Relaxed structures: Sn(100) on Ti-ended PbTiO3(100) (tetragonal perovskite structure)

The metal film is strained to fit the substrate, and the learned potential PET-MAD placed it. DFT then relaxed the substrate's upper half and the film's two nearest planes, with the rest of the film rigid.

The strained film alone (40 Sn atoms), relaxed in r2SCAN+rVV10:
40
Lattice="7.7487 4.215 0 -7.7487 8.43 0 0 0 32.2227" pbc="T T F"
Sn 0.245 0.885 18.046
Sn 3.961 3.032 18.044
Sn 0.866 3.874 18.041
Sn -2.261 4.72 18.044
Sn 4.914 5.94 18.045
Sn -1.305 7.62 18.035
Sn -4.388 8.472 18.047
Sn 2.399 9.778 18.039
Sn 1.799 6.782 18.055
Sn -0.677 10.611 18.051
Sn 2.34 3.475 20.718
Sn -0.767 4.319 20.719
Sn -3.868 5.161 20.717
Sn 6.532 5.491 20.731
Sn 3.44 6.332 20.728
Sn 0.326 7.179 20.728
Sn -2.758 8.017 20.726
Sn -5.864 8.862 20.723
Sn 0.783 10.219 20.722
Sn -2.319 11.065 20.721
Sn -0.201 1.001 23.639
Sn 4.449 2.898 23.639
Sn 1.349 3.741 23.639
Sn -1.75 4.584 23.639
Sn -4.85 5.427 23.639
Sn 4.449 6.059 23.639
Sn 1.349 6.902 23.639
Sn -1.75 7.745 23.639
Sn -4.85 8.588 23.639
Sn -0.201 10.485 23.639
Sn -0.975 1.212 26.573
Sn 2.124 3.53 26.573
Sn -0.976 4.373 26.573
Sn -4.075 5.216 26.573
Sn 3.674 6.27 26.573
Sn 0.574 7.113 26.573
Sn -2.525 7.956 26.573
Sn -5.625 8.799 26.573
Sn 0.574 10.274 26.573
Sn -2.525 11.117 26.573

The substrate's slab alone (54 O, 18 Pb and 18 Ti atoms), relaxed in r2SCAN+rVV10:
90
Lattice="7.7487 4.215 0 -7.7487 8.43 0 0 0 32.2227" pbc="T T F"
O -1.937 2.619 5.501
O 1.937 2.619 5.501
Pb -0.003 3.999 5.5
Pb 3.871 3.999 5.5
O -5.811 6.834 5.501
O -1.937 6.834 5.501
O 1.937 6.834 5.501
Pb -3.878 8.214 5.5
Pb -0.003 8.214 5.5
Pb 3.871 8.214 5.5
O -1.937 11.049 5.501
Pb -0.003 12.429 5.5
Ti -1.937 2.232 7.343
Ti 1.937 2.232 7.343
O -1.935 4.669 7.339
O 1.939 4.669 7.339
O 5.813 4.669 7.339
Ti -5.812 6.447 7.343
Ti -1.937 6.447 7.343
Ti 1.937 6.447 7.343
O -5.81 8.884 7.339
O -1.935 8.884 7.339
O 1.939 8.884 7.339
Ti -1.937 10.662 7.343
O 0 2.63 7.377
O 3.875 2.63 7.377
O -3.874 6.845 7.377
O 0 6.845 7.377
O 3.875 6.845 7.377
O 0 11.06 7.377
O -1.937 2.609 9.332
O 1.937 2.609 9.332
Pb 0 4.192 9.332
Pb 3.874 4.192 9.332
O -5.811 6.824 9.332
O -1.937 6.824 9.332
O 1.937 6.824 9.332
Pb -3.874 8.407 9.332
Pb 0 8.407 9.332
Pb 3.874 8.407 9.332
O -1.937 11.039 9.332
Pb 0 12.622 9.332
Ti -1.937 2.258 11.228
Ti 1.937 2.258 11.228
Ti -5.811 6.473 11.228
Ti -1.937 6.473 11.228
Ti 1.937 6.473 11.228
Ti -1.937 10.688 11.228
O 0 2.618 11.263
O 3.874 2.618 11.263
O -1.937 4.713 11.259
O 1.937 4.713 11.259
O 5.812 4.713 11.259
O -3.874 6.833 11.263
O 0 6.833 11.263
O 3.875 6.833 11.263
O -5.811 8.928 11.259
O -1.937 8.928 11.259
O 1.937 8.928 11.259
O 0 11.048 11.263
O -1.937 2.588 13.215
O 1.937 2.588 13.215
O -5.811 6.803 13.215
O -1.937 6.803 13.215
O 1.937 6.803 13.215
O -1.937 11.018 13.215
Pb 0 0.067 13.357
Pb -3.874 4.282 13.357
Pb 0 4.282 13.357
Pb 3.874 4.282 13.357
Pb -3.874 8.497 13.357
Pb 0 8.497 13.357
Ti -1.937 2.282 15.017
Ti 1.937 2.282 15.017
Ti -5.811 6.497 15.017
Ti -1.937 6.497 15.017
Ti 1.937 6.497 15.017
Ti -1.937 10.712 15.017
O -1.937 4.741 15.07
O 1.937 4.742 15.07
O 5.812 4.741 15.07
O -5.811 8.956 15.07
O -1.937 8.956 15.07
O 1.937 8.956 15.07
O 0 2.599 15.217
O 3.874 2.599 15.217
O -3.874 6.814 15.217
O 0 6.814 15.217
O 3.874 6.814 15.217
O 0 11.029 15.217

The strained film alone (40 Sn atoms), relaxed in r2SCAN+rVV10:
40
Lattice="7.7487 4.215 0 -7.7487 8.43 0 0 0 32.2227" pbc="T T F"
Sn 0.263 1.336 17.809
Sn 4.017 3.475 17.813
Sn 0.918 4.318 17.813
Sn -2.182 5.161 17.813
Sn -5.281 6.004 17.813
Sn 4.912 6.394 17.809
Sn 1.813 7.237 17.809
Sn -1.287 8.08 17.809
Sn -4.386 8.923 17.809
Sn -0.632 11.062 17.813
Sn -1.188 1.728 20.494
Sn 5.48 3.081 20.495
Sn 2.38 3.924 20.495
Sn -0.719 4.767 20.495
Sn -3.819 5.61 20.495
Sn 3.462 6.786 20.494
Sn 0.362 7.629 20.494
Sn -2.737 8.472 20.494
Sn -5.837 9.315 20.494
Sn 0.831 10.668 20.495
Sn -0.178 1.455 23.402
Sn 4.471 3.351 23.402
Sn 1.372 4.194 23.402
Sn -1.728 5.037 23.402
Sn -4.827 5.88 23.402
Sn 4.471 6.513 23.402
Sn 1.372 7.356 23.402
Sn -1.728 8.198 23.402
Sn -4.827 9.041 23.402
Sn -0.178 10.938 23.402
Sn -0.953 1.665 26.335
Sn 5.246 3.141 26.335
Sn 2.147 3.984 26.335
Sn -0.953 4.827 26.335
Sn -4.052 5.67 26.335
Sn 3.696 6.723 26.335
Sn 0.597 7.566 26.335
Sn -2.503 8.409 26.335
Sn -5.602 9.252 26.335
Sn 0.597 10.727 26.335
